Relaxed structures: P6/mmm LaGa2(10-12) on Fm-3m NaBr(100)

1 cell of LaGa2(10-12) on 2 of NaBr(100), with [1-210] along [011]; the film is strained by −2.8% and −3.8% in the plane and +2.8% along its normal. The learned potential PET-MAD placed the film on the substrate, for up to three pairs of terminations. DFT then relaxed up to 6 Å on each side of the interface, with the rest of the substrate held and the rest of the film rigid, and the same atoms of each slab alone.

The interface (14 Br, 14 Ga, 7 La and 14 Na atoms), relaxed in r2SCAN+rVV10:
49
Lattice="4.165 0 0 0 8.3299 0 0 0 48" pbc="T T F"
Br 2.084 2.077 7.325
Br 2.084 6.242 7.325
Na 0.003 4.162 7.454
Na 0.003 8.327 7.454
Na 2.091 2.085 10.316
Na 2.091 6.25 10.316
Br 0 4.162 10.353
Br 0 8.327 10.353
Na 0 0 13.285
Br 2.083 2.083 13.285
Na 0 4.165 13.285
Br 2.083 6.247 13.285
Br 0 0 16.231
Na 2.083 2.083 16.231
Br 0 4.165 16.231
Na 2.083 6.247 16.231
Na 0 0 19.176
Br 2.083 2.083 19.176
Na 0 4.165 19.176
Br 2.083 6.247 19.176
Br 0.001 0.007 22.132
Na 2.084 2.128 22.067
Br 0.002 4.096 22.117
Na 2.085 6.11 22.188
Na 0.008 7.778 24.862
Br 2.09 6.011 25.167
Na 0.009 4.286 26.728
Br 0.011 1.253 26.879
La 2.093 7.729 28.431
Ga 2.093 4.352 29.062
Ga 0.011 5.602 29.394
La 0.011 2.441 30.178
Ga 0.011 7.616 30.798
Ga 2.093 0.329 31.48
La 2.092 5.529 32.141
Ga 2.094 2.394 32.725
Ga 0.012 3.39 33.409
La 0.009 0.222 34.099
Ga 0.008 5.405 34.752
Ga 2.091 6.431 35.411
La 2.098 3.242 35.992
Ga 2.089 0.184 36.692
Ga 0.007 1.09 37.581
La 0.014 6.341 37.88
Ga 0.008 3.325 38.496
Ga 2.091 4.393 39.126
La 2.093 1.335 39.997
Ga 2.094 6.581 40.227
Ga 0.011 7.73 40.797

The strained slab of P6/mmm LaGa2(10-12) alone (14 Ga and 7 La atoms), relaxed in r2SCAN+rVV10:
21
Lattice="4.165 0 0 0 8.3299 0 0 0 25.6" pbc="T T F"
La 2.11 7.673 6.592
Ga 2.111 4.251 7.116
Ga 0.029 5.533 7.373
La 0.029 2.39 8.36
Ga 0.029 7.528 8.897
Ga 2.111 0.242 9.621
La 2.112 5.459 10.281
Ga 2.111 2.324 10.853
Ga 0.029 3.312 11.566
La 0.029 0.155 12.231
Ga 0.027 5.339 12.885
Ga 2.11 6.364 13.544
La 2.117 3.175 14.125
Ga 2.108 0.118 14.825
Ga 0.026 1.024 15.714
La 0.033 6.275 16.012
Ga 0.027 3.258 16.628
Ga 2.11 4.326 17.258
La 2.112 1.269 18.13
Ga 2.113 6.514 18.36
Ga 0.03 7.664 18.93

The interface (14 Br, 14 Ga, 7 La and 14 Na atoms), relaxed in r2SCAN+rVV10:
49
Lattice="4.165 0 0 0 8.3299 0 0 0 46.08" pbc="T T F"
Br 2.084 2.077 6.766
Br 2.084 6.242 6.766
Na 0.003 4.162 6.896
Na 0.003 8.327 6.896
Na 2.091 2.085 9.757
Br 0 4.162 9.794
Na 2.091 6.25 9.757
Br 0 8.327 9.794
Na 0 0 12.727
Br 2.083 2.083 12.727
Na 0 4.165 12.727
Br 2.083 6.247 12.727
Br 0 0 15.672
Na 2.083 2.083 15.672
Br 0 4.165 15.672
Na 2.083 6.247 15.672
Na 0 0 18.617
Br 2.083 2.083 18.617
Na 0 4.165 18.617
Br 2.083 6.247 18.617
Na 2.083 2.094 21.523
Br 0 8.277 21.547
Br 0 4.172 21.597
Na 2.083 6.197 21.571
Br 2.083 2.061 24.362
Na 0.001 8.327 24.431
Br 2.083 6.118 24.649
Na 0.001 3.976 24.8
Ga 0 0.536 27.398
Ga 2.082 1.774 27.678
La 2.082 6.875 27.67
Ga 2.082 3.967 28.709
Ga 0 5.026 29.43
La 0 2.049 30.082
Ga 0 7.327 30.218
Ga 2.083 8.1 31.357
La 2.081 5.097 31.802
Ga 2.083 1.921 32.538
Ga 0.001 2.947 33.197
La 0.002 8.128 33.848
Ga 4.16 4.982 34.492
Ga 2.078 5.993 35.16
La 2.088 2.849 35.722
Ga 2.078 8.055 36.439
Ga 4.162 0.79 37.136
La 4.164 5.933 37.669
Ga 0.001 2.795 38.657
Ga 2.083 4.091 38.852
La 2.079 0.698 39.39

The strained slab of P6/mmm LaGa2(10-12) alone (14 Ga and 7 La atoms), relaxed in r2SCAN+rVV10:
21
Lattice="4.165 0 0 0 8.3299 0 0 0 25.6" pbc="T T F"
Ga 4.162 0.666 6.491
Ga 2.079 1.818 7.101
La 2.08 7.065 7.405
Ga 2.08 3.998 8.23
Ga 4.162 5.054 8.923
La 4.162 1.984 9.501
Ga 4.162 7.196 10.022
Ga 2.08 8.137 10.838
La 2.08 5.054 11.403
Ga 2.08 1.897 12.069
Ga 4.163 2.923 12.728
La 4.164 8.104 13.379
Ga 4.157 4.958 14.023
Ga 2.075 5.969 14.691
La 2.086 2.826 15.253
Ga 2.075 8.031 15.97
Ga 4.159 0.767 16.667
La 4.162 5.909 17.2
Ga 4.163 2.772 18.188
Ga 2.08 4.067 18.383
La 2.077 0.674 18.921
